Relaxed surfaces of Cu3AsO4 (I-42m)

Miller indices refer to the conventional cell with roughly a = 4.6 Å, c = 9.1 Å. A slab's termination, or an adsorbate's site, needn't be the most stable one. Unless it was free, the lattice is the bulk crystal's, which may come from another functional.

A (112) slab (3 As, 9 Cu and 12 O atoms), relaxed in RPBE with the first 8 atoms held:
24
Lattice="5.7563 0 0 0 6.6704 0 0 0 20.5237" pbc="T T F"
Cu 1.891 0 9.788
Cu 4.77 1.668 9.788
As 1.891 3.335 9.788
Cu 4.77 5.003 9.788
O 2.727 1.891 10.382
O 0.219 3.335 10.371
O 2.727 4.78 10.382
O 5.717 0 10.735
As 3.901 0 6.629
O 4.703 1.435 7.483
Cu 4.353 3.335 7.518
O 4.703 5.236 7.483
O 2.379 0 7.578
Cu 0.889 1.303 7.656
Cu 0.889 5.367 7.656
O 1.828 3.335 8.043
As 5.614 0 12.538
O 3.963 0 12.984
Cu 2.626 2.02 13.029
Cu 0.084 3.335 13.02
Cu 2.626 4.65 13.029
O 0.743 1.41 13.118
O 0.743 5.26 13.118
O 3.916 3.335 13.263

A (112) slab (3 As, 9 Cu and 12 O atoms), relaxed in RPBE with the first 12 atoms held:
24
Lattice="5.7563 0 0 0 6.6704 0 0 0 20.5237" pbc="T T F"
As 3.901 0 5.379
O 4.703 1.435 6.233
O 4.703 5.236 6.233
O 2.379 0 6.328
Cu 4.353 3.335 6.268
Cu 0.889 1.303 6.406
Cu 0.889 5.367 6.406
O 1.828 3.335 6.793
Cu 1.891 0 8.538
Cu 4.77 1.668 8.538
As 1.891 3.335 8.538
Cu 4.77 5.003 8.538
O 2.743 1.887 9.034
O 2.743 4.783 9.034
O 0.249 3.335 9.136
O 5.719 0 9.512
As 5.613 0 11.309
O 3.964 0 11.756
Cu 2.616 2.026 11.818
Cu 0.088 3.335 11.793
Cu 2.616 4.644 11.818
O 0.742 1.41 11.893
O 0.742 5.261 11.893
O 3.915 3.335 12.012

A (112) slab (3 As, 9 Cu and 12 O atoms), relaxed in RPBE with the first 12 atoms held:
24
Lattice="5.7563 0 0 0 6.6704 0 0 0 20.5237" pbc="T T F"
O 3.916 3.335 6.01
O 0.743 1.41 6.156
Cu 2.626 2.02 6.244
Cu 2.626 4.65 6.244
O 0.743 5.26 6.156
O 3.963 0 6.29
Cu 0.084 3.335 6.253
As 5.614 0 6.736
O 5.717 0 8.538
O 2.727 1.891 8.891
O 0.219 3.335 8.902
O 2.727 4.78 8.891
Cu 1.949 0 9.237
Cu 4.698 1.809 9.185
Cu 4.698 4.862 9.185
As 1.891 3.335 9.496
O 1.834 3.335 11.227
O 2.673 0 11.66
Cu 1.162 1.239 11.7
Cu 1.162 5.431 11.7
O 4.993 1.438 11.875
Cu 4.724 3.335 11.899
O 4.993 5.232 11.875
As 4.156 0 12.687

A (112) slab with CO added as an adsorbate (3 As, 1 C, 9 Cu and 13 O atoms), relaxed in RPBE with the first 12 atoms held:
26
Lattice="5.7563 0 0 0 6.6704 0 0 0 20.5237" pbc="T T F"
As 3.901 0 5.379
O 4.703 1.435 6.233
O 4.703 5.236 6.233
O 2.379 0 6.328
Cu 4.353 3.335 6.268
Cu 0.889 1.303 6.406
Cu 0.889 5.367 6.406
O 1.828 3.335 6.793
Cu 1.891 0 8.538
Cu 4.77 1.668 8.538
As 1.891 3.335 8.538
Cu 4.77 5.003 8.538
O 2.736 1.883 9.028
O 2.746 4.785 9.02
O 0.231 3.339 9.065
O 5.712 0.003 9.494
As 5.651 6.611 11.315
Cu 2.287 2.161 11.847
Cu 2.757 4.827 11.799
O 3.999 6.461 11.761
O 0.52 1.458 11.928
O 0.893 5.348 11.883
O 3.743 3.253 11.958
Cu 5.206 2.956 13.064
C 0.25 3.28 14.632
O 0.689 3.497 15.673

A (112) slab with CO added as an adsorbate (3 As, 1 C, 9 Cu and 13 O atoms), relaxed in RPBE with the first 12 atoms held:
26
Lattice="5.7563 0 0 0 6.6704 0 0 0 20.5237" pbc="T T F"
O 3.916 3.335 6.01
O 0.743 1.41 6.156
Cu 2.626 2.02 6.244
Cu 2.626 4.65 6.244
O 0.743 5.26 6.156
O 3.963 0 6.29
Cu 0.084 3.335 6.253
As 5.614 0 6.736
O 5.717 0 8.538
O 2.727 1.891 8.891
O 0.219 3.335 8.902
O 2.727 4.78 8.891
Cu 2.283 0 9.158
As 1.85 3.335 9.44
Cu 4.738 1.387 9.624
Cu 4.731 5.299 9.629
O 1.834 3.333 11.211
Cu 0.753 1.286 11.684
O 4.557 1.514 11.687
O 4.56 5.171 11.689
Cu 0.746 5.422 11.69
O 2.243 0.007 11.808
Cu 3.482 3.325 12.451
As 3.874 0.006 12.571
C 3.386 3.348 14.254
O 3.327 3.358 15.405

A (112) slab with CO added as an adsorbate (3 As, 1 C, 9 Cu and 13 O atoms), relaxed in RPBE with the first 12 atoms held:
26
Lattice="5.7563 0 0 0 6.6704 0 0 0 20.5237" pbc="T T F"
As 3.901 0 5.379
O 4.703 1.435 6.233
O 4.703 5.236 6.233
O 2.379 0 6.328
Cu 4.353 3.335 6.268
Cu 0.889 1.303 6.406
Cu 0.889 5.367 6.406
O 1.828 3.335 6.793
Cu 1.891 0 8.538
Cu 4.77 1.668 8.538
As 1.891 3.335 8.538
Cu 4.77 5.003 8.538
O 2.748 1.883 8.975
O 2.757 4.787 9.001
O 0.239 3.368 9.183
O 0.006 0.02 9.441
Cu 5.106 3.051 11.059
As 0.115 0.056 11.261
O 0.693 1.651 11.678
Cu 3.185 5.003 11.69
O 1.164 5.498 11.788
O 4.247 6.623 11.822
O 3.488 3.198 11.939
Cu 2.514 1.876 12.802
C 2.353 0.963 14.356
O 2.282 0.441 15.377

A (112) slab with CO added as an adsorbate (3 As, 1 C, 9 Cu and 13 O atoms), relaxed in RPBE with the first 12 atoms held:
26
Lattice="5.7563 0 0 0 6.6704 0 0 0 20.5237" pbc="T T F"
As 3.901 0 5.379
O 4.703 1.435 6.233
O 4.703 5.236 6.233
O 2.379 0 6.328
Cu 4.353 3.335 6.268
Cu 0.889 1.303 6.406
Cu 0.889 5.367 6.406
O 1.828 3.335 6.793
Cu 1.891 0 8.538
Cu 4.77 1.668 8.538
As 1.891 3.335 8.538
Cu 4.77 5.003 8.538
O 2.755 1.911 9.149
O 2.755 4.76 9.149
O 0.263 3.335 9.18
O 5.578 0 9.542
Cu 2.423 1.29 11.153
Cu 2.423 5.38 11.153
As 5.489 0 11.307
Cu 0.41 3.335 11.669
O 3.835 0 11.836
O 0.553 1.426 11.941
O 0.553 5.244 11.941
O 3.498 3.335 14.613
C 4.196 3.335 15.559
O 4.892 3.335 16.506

A (112) slab (3 As, 9 Cu and 12 O atoms), relaxed in r2SCAN with the first 12 atoms held:
24
Lattice="5.6023 0 0 0 6.4714 0 0 0 20.3435" pbc="T T F"
O 0.805 1.361 6.178
O 0.805 5.11 6.178
O 3.87 0 6.298
Cu 0.265 3.236 6.347
O 3.96 3.236 6.289
Cu 2.674 1.938 6.369
Cu 2.674 4.534 6.369
As 5.509 0 6.722
O 5.596 0 8.461
O 2.677 1.832 8.807
O 0.241 3.236 8.811
O 2.677 4.639 8.807
Cu 1.91 0 9.224
Cu 4.65 1.674 9.338
Cu 4.65 4.797 9.338
As 1.863 3.236 9.376
O 1.801 3.236 11.087
O 2.343 0 11.399
Cu 0.881 1.256 11.408
Cu 0.881 5.216 11.408
O 4.586 1.384 11.548
Cu 4.23 3.236 11.522
O 4.586 5.087 11.548
As 3.79 0 12.398

A (112) slab with H added as an adsorbate (3 As, 9 Cu, 1 H and 12 O atoms), relaxed in r2SCAN with the first 12 atoms held:
25
Lattice="5.6023 0 0 0 6.4714 0 0 0 20.3435" pbc="T T F"
As 3.758 0 5.41
O 4.533 1.383 6.279
Cu 4.184 3.236 6.301
O 4.533 5.089 6.279
O 2.283 0 6.368
Cu 0.834 1.286 6.417
Cu 0.834 5.185 6.417
O 1.809 3.236 6.748
Cu 1.865 0 8.461
Cu 4.666 1.618 8.461
As 1.865 3.236 8.461
Cu 4.666 4.854 8.461
O 2.693 1.84 9.023
O 2.693 4.631 9.023
O 0.263 3.236 9.079
O 5.589 0 9.355
As 5.475 0 11.088
Cu 2.625 1.869 11.416
Cu 0.423 3.236 11.398
Cu 2.625 4.602 11.416
O 3.845 0 11.52
O 0.756 1.348 11.661
O 0.756 5.123 11.661
O 3.973 3.236 11.826
H 4.017 3.236 12.791

A (112) slab (3 As, 9 Cu and 12 O atoms), relaxed in r2SCAN with the first 12 atoms held:
24
Lattice="5.6023 0 0 0 6.4714 0 0 0 20.3435" pbc="T T F"
As 3.758 0 5.41
O 4.533 1.383 6.279
Cu 4.184 3.236 6.301
O 4.533 5.089 6.279
O 2.283 0 6.368
Cu 0.834 1.286 6.417
Cu 0.834 5.185 6.417
O 1.809 3.236 6.748
Cu 1.865 0 8.461
Cu 4.666 1.618 8.461
As 1.865 3.236 8.461
Cu 4.666 4.854 8.461
O 2.686 1.825 8.984
O 2.686 4.647 8.984
O 0.262 3.236 9.059
O 5.597 0 9.371
As 5.509 0 11.113
O 3.869 0 11.533
Cu 2.672 1.938 11.47
Cu 0.265 3.236 11.487
O 3.957 3.236 11.534
Cu 2.672 4.534 11.47
O 0.805 1.36 11.658
O 0.805 5.111 11.658

A (112) slab (3 As, 9 Cu and 12 O atoms), relaxed in HSE06+D4 with the first 12 atoms held:
24
Lattice="5.6023 0 0 0 6.4714 0 0 0 20.3435" pbc="T T F"
As 3.758 0 5.41
O 4.533 1.383 6.279
Cu 4.184 3.236 6.301
O 4.533 5.089 6.279
O 2.283 0 6.368
Cu 0.834 1.286 6.417
Cu 0.834 5.185 6.417
O 1.809 3.236 6.748
Cu 1.865 0 8.461
Cu 4.666 1.618 8.461
As 1.865 3.236 8.461
Cu 4.666 4.854 8.461
O 2.673 1.846 9.011
O 2.673 4.626 9.011
O 0.284 3.236 9.068
O 5.594 0 9.38
As 5.516 0 11.083
Cu 2.696 1.887 11.404
Cu 0.238 3.236 11.425
Cu 2.696 4.584 11.404
O 3.886 0 11.531
O 3.932 3.236 11.51
O 0.795 1.357 11.631
O 0.795 5.115 11.631

A (112) slab with H added as an adsorbate (3 As, 9 Cu, 1 H and 12 O atoms), relaxed in HSE06+D4 with the first 12 atoms held:
25
Lattice="5.6023 0 0 0 6.4714 0 0 0 20.3435" pbc="T T F"
As 3.758 0 5.41
O 4.533 1.383 6.279
Cu 4.184 3.236 6.301
O 4.533 5.089 6.279
O 2.283 0 6.368
Cu 0.834 1.286 6.417
Cu 0.834 5.185 6.417
O 1.809 3.236 6.748
Cu 1.865 0 8.461
Cu 4.666 1.618 8.461
As 1.865 3.236 8.461
Cu 4.666 4.854 8.461
O 2.682 1.86 9.032
O 2.682 4.612 9.032
O 0.283 3.236 9.081
O 5.586 0 9.36
As 5.479 0 11.063
Cu 2.642 1.794 11.335
Cu 2.642 4.678 11.335
Cu 0.338 3.236 11.366
O 3.867 0 11.514
O 0.732 1.353 11.634
O 0.732 5.119 11.634
O 3.927 3.236 11.816
H 3.94 3.236 12.776

A (112) slab (4 As, 12 Cu and 16 O atoms), relaxed in r2SCAN with the first 16 atoms held:
32
Lattice="5.6023 0 0 0 6.4714 0 0 0 22.985" pbc="T T F"
As 3.733 0 9.711
Cu 0.932 1.618 9.711
Cu 3.733 3.236 9.711
Cu 0.932 4.854 9.711
O 2.11 0 10.282
O 4.546 1.403 10.287
O 4.546 5.068 10.287
O 1.862 3.236 10.632
Cu 1.865 0 12.353
Cu 4.666 1.618 12.353
As 1.865 3.236 12.353
Cu 4.666 4.854 12.353
O 2.677 1.832 12.928
O 0.241 3.236 12.923
O 2.677 4.639 12.928
O 5.596 0 13.274
As 5.577 3.236 6.667
Cu 0.47 0 7.537
O 0.75 1.855 7.54
O 0.75 4.617 7.54
O 4.107 3.236 7.628
Cu 2.652 1.952 7.682
Cu 2.652 4.519 7.682
O 3.672 0 8.014
As 5.51 0 15.013
O 3.872 0 15.437
Cu 2.675 1.938 15.376
Cu 0.268 3.236 15.406
Cu 2.675 4.533 15.376
O 3.962 3.236 15.456
O 0.807 1.361 15.56
O 0.807 5.111 15.56

A (112) slab (4 As, 12 Cu and 16 O atoms), relaxed in r2SCAN with the first 16 atoms held:
32
Lattice="5.6023 0 0 0 6.4714 0 0 0 22.985" pbc="T T F"
As 5.577 3.236 5.417
Cu 0.47 0 6.287
O 0.75 1.855 6.29
O 0.75 4.617 6.29
Cu 2.652 1.952 6.432
O 4.107 3.236 6.378
Cu 2.652 4.519 6.432
O 3.672 0 6.764
As 3.733 0 8.461
Cu 0.932 1.618 8.461
Cu 3.733 3.236 8.461
Cu 0.932 4.854 8.461
O 2.11 0 9.032
O 4.546 1.403 9.037
O 4.546 5.068 9.037
O 1.862 3.236 9.382
As 1.735 3.236 11.095
Cu 2.275 0 11.424
Cu 4.526 1.402 11.368
Cu 4.526 5.069 11.368
O 0.101 3.236 11.529
O 2.601 1.878 11.674
O 2.601 4.593 11.674
O 0.176 0 12.076
As 0.024 0 13.827
O 3.984 0 14.227
Cu 2.756 1.959 14.217
Cu 2.756 4.513 14.217
Cu 0.367 3.236 14.254
O 4.061 3.236 14.252
O 0.907 1.362 14.388
O 0.907 5.109 14.388

A (112) slab (4 As, 12 Cu and 16 O atoms), relaxed in r2SCAN with the first 16 atoms held:
32
Lattice="5.6023 0 0 0 6.4714 0 0 0 22.985" pbc="T T F"
O 0.807 1.361 6.175
O 0.807 5.111 6.175
O 3.872 0 6.298
Cu 0.268 3.236 6.329
O 3.962 3.236 6.279
Cu 2.675 1.938 6.359
Cu 2.675 4.533 6.359
As 5.51 0 6.721
O 5.596 0 8.461
O 2.677 1.832 8.807
O 0.241 3.236 8.811
O 2.677 4.639 8.807
Cu 1.865 0 9.382
Cu 4.666 1.618 9.382
As 1.865 3.236 9.382
Cu 4.666 4.854 9.382
O 1.841 3.236 11.111
O 2.334 0 11.369
O 4.757 1.403 11.465
O 4.757 5.069 11.465
As 3.94 0 12.023
Cu 3.615 3.236 12.014
Cu 1.148 1.493 12.204
Cu 1.148 4.979 12.204
O 3.82 0 13.719
O 4.301 3.236 14.01
Cu 2.831 1.955 14.077
Cu 2.831 4.517 14.077
Cu 0.639 0 14.281
O 0.931 1.855 14.315
O 0.931 4.617 14.315
As 0.075 3.236 15.102

A (112) slab with H2O added as an adsorbate (8 As, 24 Cu, 2 H and 33 O atoms), relaxed in r2SCAN with the first 32 atoms held:
67
Lattice="5.6023 6.4714 0 -5.6023 6.4714 0 0 0 22.985" pbc="T T F"
As -0.026 3.236 5.417
As -0.026 9.707 5.417
O 0.75 1.855 6.29
O 0.75 4.617 6.29
Cu -5.132 6.471 6.287
Cu 0.47 6.471 6.287
O 0.75 8.326 6.29
O 0.75 11.088 6.29
O -1.496 3.236 6.378
Cu -2.951 4.519 6.432
Cu 2.652 4.519 6.432
Cu -2.951 8.424 6.432
Cu 2.652 8.424 6.432
O -1.496 9.707 6.378
O -1.93 6.471 6.764
O 3.672 6.471 6.764
Cu 0.932 1.618 8.461
Cu -1.869 3.236 8.461
Cu 0.932 4.854 8.461
As -1.869 6.471 8.461
As 3.733 6.471 8.461
Cu 0.932 8.089 8.461
Cu -1.869 9.707 8.461
Cu 0.932 11.325 8.461
O -1.056 1.403 9.037
O -1.056 5.068 9.037
O -3.492 6.471 9.032
O 2.11 6.471 9.032
O -1.056 7.875 9.037
O -1.056 11.539 9.037
O 1.862 3.236 9.382
O 1.862 9.707 9.382
As 1.735 3.234 11.095
As 1.745 9.704 11.098
Cu -1.059 1.395 11.323
Cu -1.073 7.876 11.323
Cu -1.095 5.076 11.394
Cu -3.322 6.464 11.436
Cu 2.291 6.471 11.398
Cu -1.072 11.52 11.355
O 0.103 3.236 11.542
O 0.109 9.698 11.529
O -3 4.586 11.698
O 2.601 4.593 11.669
O -3 8.346 11.673
O 2.618 8.348 11.669
O -5.43 6.46 12.059
O 0.182 6.472 12.052
As 0.002 0.003 13.805
As 0.061 6.515 13.797
Cu 0.361 3.233 14.222
Cu 2.716 4.521 14.211
O 3.956 6.516 14.197
Cu 2.834 8.379 14.204
Cu -2.866 8.453 14.18
O -1.57 9.738 14.233
Cu 0.328 9.696 14.232
O -1.55 6.63 14.255
O 0.969 7.86 14.341
O 0.897 1.36 14.363
O -1.537 3.244 14.383
Cu -2.963 4.399 14.41
O 0.886 5.134 14.398
O 0.822 11.569 14.396
H -1.963 5.918 15.968
O -2.445 5.191 16.402
H -1.761 4.549 16.627

A (112) slab (8 As, 24 Cu and 32 O atoms), relaxed in r2SCAN with the first 32 atoms held:
64
Lattice="5.6023 6.4714 0 -5.6023 6.4714 0 0 0 22.985" pbc="T T F"
O 0.807 1.361 6.175
O 0.807 5.111 6.175
O 0.807 7.832 6.175
O 0.807 11.582 6.175
O -1.641 3.236 6.279
Cu 0.268 3.236 6.329
O -1.73 6.471 6.298
O 3.872 6.471 6.298
O -1.641 9.707 6.279
Cu 0.268 9.707 6.329
Cu -2.928 4.533 6.359
Cu 2.675 4.533 6.359
Cu -2.928 8.41 6.359
Cu 2.675 8.41 6.359
As -0.092 6.471 6.721
As 5.51 6.471 6.721
O -0.006 6.471 8.461
O 5.596 6.471 8.461
O 0.241 3.236 8.811
O -2.925 4.639 8.807
O 2.677 4.639 8.807
O -2.925 8.304 8.807
O 2.677 8.304 8.807
O 0.241 9.707 8.811
Cu -0.937 1.618 9.382
As 1.865 3.236 9.382
Cu -0.937 4.854 9.382
Cu -3.738 6.471 9.382
Cu 1.865 6.471 9.382
Cu -0.937 8.089 9.382
As 1.865 9.707 9.382
Cu -0.937 11.325 9.382
O 1.842 3.343 11.107
O 1.811 9.643 11.11
O 2.322 6.474 11.33
O -3.449 6.347 11.395
O -1.125 7.921 11.444
O -0.911 1.48 11.493
O -0.981 5.088 11.467
O -0.884 11.562 11.497
Cu 0.83 7.778 11.747
As -1.866 6.464 12
As 3.925 6.511 11.979
Cu 0.914 5.157 12.094
Cu -2.237 3.158 12.3
Cu 1.078 11.365 12.326
Cu -2.315 9.755 12.436
Cu 0.873 2.371 12.463
O -1.855 6.528 13.707
O 3.653 6.52 13.695
Cu 2.14 7.684 13.999
O -1.506 3.45 14.1
Cu 2.339 4.995 14.182
Cu -3.086 7.955 14.189
O 0.608 1.891 14.334
Cu -3.182 4.156 14.331
Cu 0.142 6.242 14.298
O 0.42 8.318 14.288
O -1.839 9.798 14.291
Cu -5.128 6.468 14.381
O 0.614 11.063 14.366
O 0.725 4.565 15.104
As -0.319 9.67 15.17
As -0.293 3.149 15.339

A (112) slab with NH3 added as an adsorbate (8 As, 24 Cu, 3 H, 1 N and 32 O atoms), relaxed in r2SCAN with the first 32 atoms held:
68
Lattice="5.6023 6.4714 0 -5.6023 6.4714 0 0 0 22.985" pbc="T T F"
As -0.026 3.236 5.417
As -0.026 9.707 5.417
O 0.75 1.855 6.29
O 0.75 4.617 6.29
Cu -5.132 6.471 6.287
Cu 0.47 6.471 6.287
O 0.75 8.326 6.29
O 0.75 11.088 6.29
O -1.496 3.236 6.378
Cu -2.951 4.519 6.432
Cu 2.652 4.519 6.432
Cu -2.951 8.424 6.432
Cu 2.652 8.424 6.432
O -1.496 9.707 6.378
O -1.93 6.471 6.764
O 3.672 6.471 6.764
Cu 0.932 1.618 8.461
Cu -1.869 3.236 8.461
Cu 0.932 4.854 8.461
As -1.869 6.471 8.461
As 3.733 6.471 8.461
Cu 0.932 8.089 8.461
Cu -1.869 9.707 8.461
Cu 0.932 11.325 8.461
O -1.056 1.403 9.037
O -1.056 5.068 9.037
O -3.492 6.471 9.032
O 2.11 6.471 9.032
O -1.056 7.875 9.037
O -1.056 11.539 9.037
O 1.862 3.236 9.382
O 1.862 9.707 9.382
As 1.75 3.234 11.099
As 1.74 9.703 11.096
Cu -1.067 1.4 11.304
Cu -1.071 5.049 11.34
Cu -1.054 7.865 11.299
Cu -3.307 6.47 11.394
Cu 2.289 6.461 11.442
Cu -1.093 11.547 11.384
O 0.116 3.227 11.538
O 0.109 9.704 11.55
O -2.994 4.59 11.668
O 2.608 4.583 11.706
O -2.977 8.348 11.67
O 2.609 8.345 11.672
O -5.407 6.469 12.025
O 0.176 6.459 12.049
As -5.553 6.518 13.771
As -0.017 6.475 13.79
Cu 0.314 3.229 14.196
Cu -2.918 4.508 14.203
O -1.662 6.53 14.18
O 4.038 6.633 14.203
Cu -2.784 8.398 14.169
Cu 2.73 8.445 14.162
Cu 0.347 9.694 14.207
O 0.956 1.392 14.32
O -1.588 3.27 14.261
O 0.797 5.101 14.402
O 0.888 7.822 14.366
O -1.543 9.714 14.411
O 0.867 11.608 14.383
Cu 2.657 4.424 14.51
H 3.447 6.04 16.236
N 2.954 5.173 16.426
H 3.558 4.566 16.967
H 2.115 5.372 16.956

A (112) slab with NH3 added as an adsorbate (8 As, 24 Cu, 3 H, 1 N and 32 O atoms), relaxed in r2SCAN with the first 32 atoms held:
68
Lattice="5.6023 6.4714 0 -5.6023 6.4714 0 0 0 22.985" pbc="T T F"
As -0.026 3.236 5.417
As -0.026 9.707 5.417
O 0.75 1.855 6.29
O 0.75 4.617 6.29
Cu -5.132 6.471 6.287
Cu 0.47 6.471 6.287
O 0.75 8.326 6.29
O 0.75 11.088 6.29
O -1.496 3.236 6.378
Cu -2.951 4.519 6.432
Cu 2.652 4.519 6.432
Cu -2.951 8.424 6.432
Cu 2.652 8.424 6.432
O -1.496 9.707 6.378
O -1.93 6.471 6.764
O 3.672 6.471 6.764
Cu 0.932 1.618 8.461
Cu -1.869 3.236 8.461
Cu 0.932 4.854 8.461
As -1.869 6.471 8.461
As 3.733 6.471 8.461
Cu 0.932 8.089 8.461
Cu -1.869 9.707 8.461
Cu 0.932 11.325 8.461
O -1.056 1.403 9.037
O -1.056 5.068 9.037
O -3.492 6.471 9.032
O 2.11 6.471 9.032
O -1.056 7.875 9.037
O -1.056 11.539 9.037
O 1.862 3.236 9.382
O 1.862 9.707 9.382
As 1.709 3.236 11.093
As 1.727 9.707 11.096
Cu -1.073 1.427 11.372
Cu -1.073 5.044 11.372
Cu -3.324 6.468 11.4
Cu 2.278 6.474 11.4
Cu -1.092 7.85 11.393
Cu -1.092 11.564 11.393
O 0.067 3.236 11.472
O 0.097 9.707 11.547
O -3.005 4.591 11.675
O 2.59 4.588 11.675
O -3.013 8.354 11.675
O 2.598 8.352 11.675
O -5.417 6.479 12.048
O 0.185 6.464 12.048
As 0.123 6.41 13.805
As -5.48 6.533 13.805
Cu 3.062 4.822 14.027
Cu -2.54 8.121 14.027
O -1.567 3.236 14.195
Cu -2.892 4.496 14.21
Cu 2.71 8.447 14.21
Cu 0.241 9.707 14.239
O 1.057 1.362 14.339
O 1.057 5.109 14.339
O -1.523 6.376 14.251
O 4.079 6.567 14.251
O 0.881 7.854 14.368
O -1.665 9.707 14.424
O 0.881 11.56 14.368
Cu 0.031 3.236 15.055
H 2.371 3.236 15.951
N 1.457 3.236 16.418
H 1.424 2.414 17.01
H 1.424 4.057 17.01

A (112) slab with NH3 added as an adsorbate (8 As, 24 Cu, 3 H, 1 N and 32 O atoms), relaxed in r2SCAN with the first 32 atoms held:
68
Lattice="5.6023 6.4714 0 -5.6023 6.4714 0 0 0 22.985" pbc="T T F"
O 0.807 1.361 6.175
O 0.807 5.111 6.175
O 0.807 7.832 6.175
O 0.807 11.582 6.175
O -1.641 3.236 6.279
Cu 0.268 3.236 6.329
O -1.73 6.471 6.298
O 3.872 6.471 6.298
O -1.641 9.707 6.279
Cu 0.268 9.707 6.329
Cu -2.928 4.533 6.359
Cu 2.675 4.533 6.359
Cu -2.928 8.41 6.359
Cu 2.675 8.41 6.359
As -0.092 6.471 6.721
As 5.51 6.471 6.721
O -0.006 6.471 8.461
O 5.596 6.471 8.461
O 0.241 3.236 8.811
O -2.925 4.639 8.807
O 2.677 4.639 8.807
O -2.925 8.304 8.807
O 2.677 8.304 8.807
O 0.241 9.707 8.811
Cu -0.937 1.618 9.382
As 1.865 3.236 9.382
Cu -0.937 4.854 9.382
Cu -3.738 6.471 9.382
Cu 1.865 6.471 9.382
Cu -0.937 8.089 9.382
As 1.865 9.707 9.382
Cu -0.937 11.325 9.382
O 1.825 3.236 11.112
O 1.763 9.669 11.106
O -0.92 1.452 11.422
O 2.341 6.357 11.357
O -3.335 6.518 11.397
O -0.934 5.097 11.451
O -0.945 7.929 11.468
O -0.834 11.569 11.509
Cu 0.974 7.687 11.868
As -1.725 6.489 12.026
As 3.94 6.505 12.007
Cu -2.183 9.598 12.241
Cu 1.074 11.474 12.177
Cu 1.11 1.51 12.3
Cu -2.34 3.228 12.266
Cu 1.062 4.971 12.266
O -1.764 6.556 13.722
O 3.763 6.637 13.699
O -1.648 3.417 14.025
O -1.389 9.895 14.025
Cu 2.359 7.901 14.089
O 0.545 1.91 14.203
Cu 2.546 4.178 14.25
Cu 0.327 6.598 14.249
Cu -3.246 4.351 14.32
O 0.752 4.659 14.315
Cu -5.251 6.399 14.295
Cu -3.127 7.872 14.408
O 0.733 8.41 14.898
As -0.219 3.29 15.033
O 0.739 11.198 15.115
As -0.307 9.754 15.413
N -2.677 7.364 16.417
H -1.729 7.002 16.452
H -3.298 6.603 16.674
H -2.751 8.082 17.128

A (112) slab (8 As, 24 Cu and 32 O atoms), relaxed in r2SCAN with the first 32 atoms held:
64
Lattice="5.6023 6.4714 0 -5.6023 6.4714 0 0 0 22.985" pbc="T T F"
O 0.807 1.361 6.175
O 0.807 5.111 6.175
O 0.807 7.832 6.175
O 0.807 11.582 6.175
O -1.641 3.236 6.279
Cu 0.268 3.236 6.329
O -1.73 6.471 6.298
O 3.872 6.471 6.298
O -1.641 9.707 6.279
Cu 0.268 9.707 6.329
Cu -2.928 4.533 6.359
Cu 2.675 4.533 6.359
Cu -2.928 8.41 6.359
Cu 2.675 8.41 6.359
As -0.092 6.471 6.721
As 5.51 6.471 6.721
O -0.006 6.471 8.461
O 5.596 6.471 8.461
O 0.241 3.236 8.811
O -2.925 4.639 8.807
O 2.677 4.639 8.807
O -2.925 8.304 8.807
O 2.677 8.304 8.807
O 0.241 9.707 8.811
Cu -0.937 1.618 9.382
As 1.865 3.236 9.382
Cu -0.937 4.854 9.382
Cu -3.738 6.471 9.382
Cu 1.865 6.471 9.382
Cu -0.937 8.089 9.382
As 1.865 9.707 9.382
Cu -0.937 11.325 9.382
O 1.805 3.211 11.109
O 1.805 9.678 11.108
O -0.951 1.445 11.444
O -3.299 6.375 11.374
O 2.305 6.379 11.372
O -0.955 7.914 11.443
O -0.873 5.079 11.493
O -0.872 11.554 11.492
Cu 0.99 1.325 11.932
Cu 0.986 7.791 11.927
As -1.701 6.469 12.019
As 3.903 6.474 12.02
Cu -2.209 3.183 12.224
Cu -2.208 9.656 12.223
Cu 1.067 4.959 12.317
Cu 1.068 11.425 12.317
O -1.821 6.624 13.713
O 3.779 6.624 13.714
O -1.519 3.285 14.064
Cu -3.188 7.956 14.073
Cu 2.413 7.955 14.076
O -1.52 9.757 14.063
Cu -3.08 4.26 14.254
Cu 2.522 4.261 14.253
Cu -5.246 6.654 14.298
Cu 0.354 6.654 14.294
O 0.74 4.756 14.39
O 0.74 11.229 14.389
O 0.734 2.013 14.763
O 0.732 8.484 14.764
As -0.209 3.433 15.236
As -0.209 9.903 15.235

A (112) slab (8 As, 24 Cu and 32 O atoms), relaxed in r2SCAN with the first 32 atoms held:
64
Lattice="5.6023 6.4714 0 -5.6023 6.4714 0 0 0 22.985" pbc="T T F"
As -0.026 3.236 5.417
As -0.026 9.707 5.417
O 0.75 1.855 6.29
O 0.75 4.617 6.29
Cu -5.132 6.471 6.287
Cu 0.47 6.471 6.287
O 0.75 8.326 6.29
O 0.75 11.088 6.29
O -1.496 3.236 6.378
Cu -2.951 4.519 6.432
Cu 2.652 4.519 6.432
Cu -2.951 8.424 6.432
Cu 2.652 8.424 6.432
O -1.496 9.707 6.378
O -1.93 6.471 6.764
O 3.672 6.471 6.764
Cu 0.932 1.618 8.461
Cu -1.869 3.236 8.461
Cu 0.932 4.854 8.461
As -1.869 6.471 8.461
As 3.733 6.471 8.461
Cu 0.932 8.089 8.461
Cu -1.869 9.707 8.461
Cu 0.932 11.325 8.461
O -1.056 1.403 9.037
O -1.056 5.068 9.037
O -3.492 6.471 9.032
O 2.11 6.471 9.032
O -1.056 7.875 9.037
O -1.056 11.539 9.037
O 1.862 3.236 9.382
O 1.862 9.707 9.382
As 1.734 3.237 11.095
As 1.734 9.709 11.095
Cu -1.073 1.404 11.351
Cu -1.08 5.071 11.38
Cu -3.329 6.477 11.423
Cu 2.273 6.477 11.423
Cu -1.072 7.876 11.35
Cu -1.083 11.544 11.384
O 0.1 3.238 11.529
O 0.099 9.71 11.527
O -3.004 4.598 11.672
O 2.597 4.598 11.672
O -2.999 8.354 11.678
O 2.603 8.354 11.678
O -5.428 6.475 12.076
O 0.175 6.474 12.076
As -5.583 6.492 13.827
As 0.02 6.491 13.827
O -1.547 3.261 14.249
Cu -2.857 4.53 14.222
Cu 2.743 4.527 14.223
O -1.622 6.502 14.226
O 3.98 6.503 14.227
Cu -2.844 8.45 14.213
Cu 2.759 8.446 14.213
O -1.544 9.733 14.249
Cu 0.362 3.258 14.255
Cu 0.364 9.728 14.254
O 0.906 1.385 14.38
O 0.9 5.131 14.401
O 0.905 7.855 14.38
O 0.899 11.603 14.399
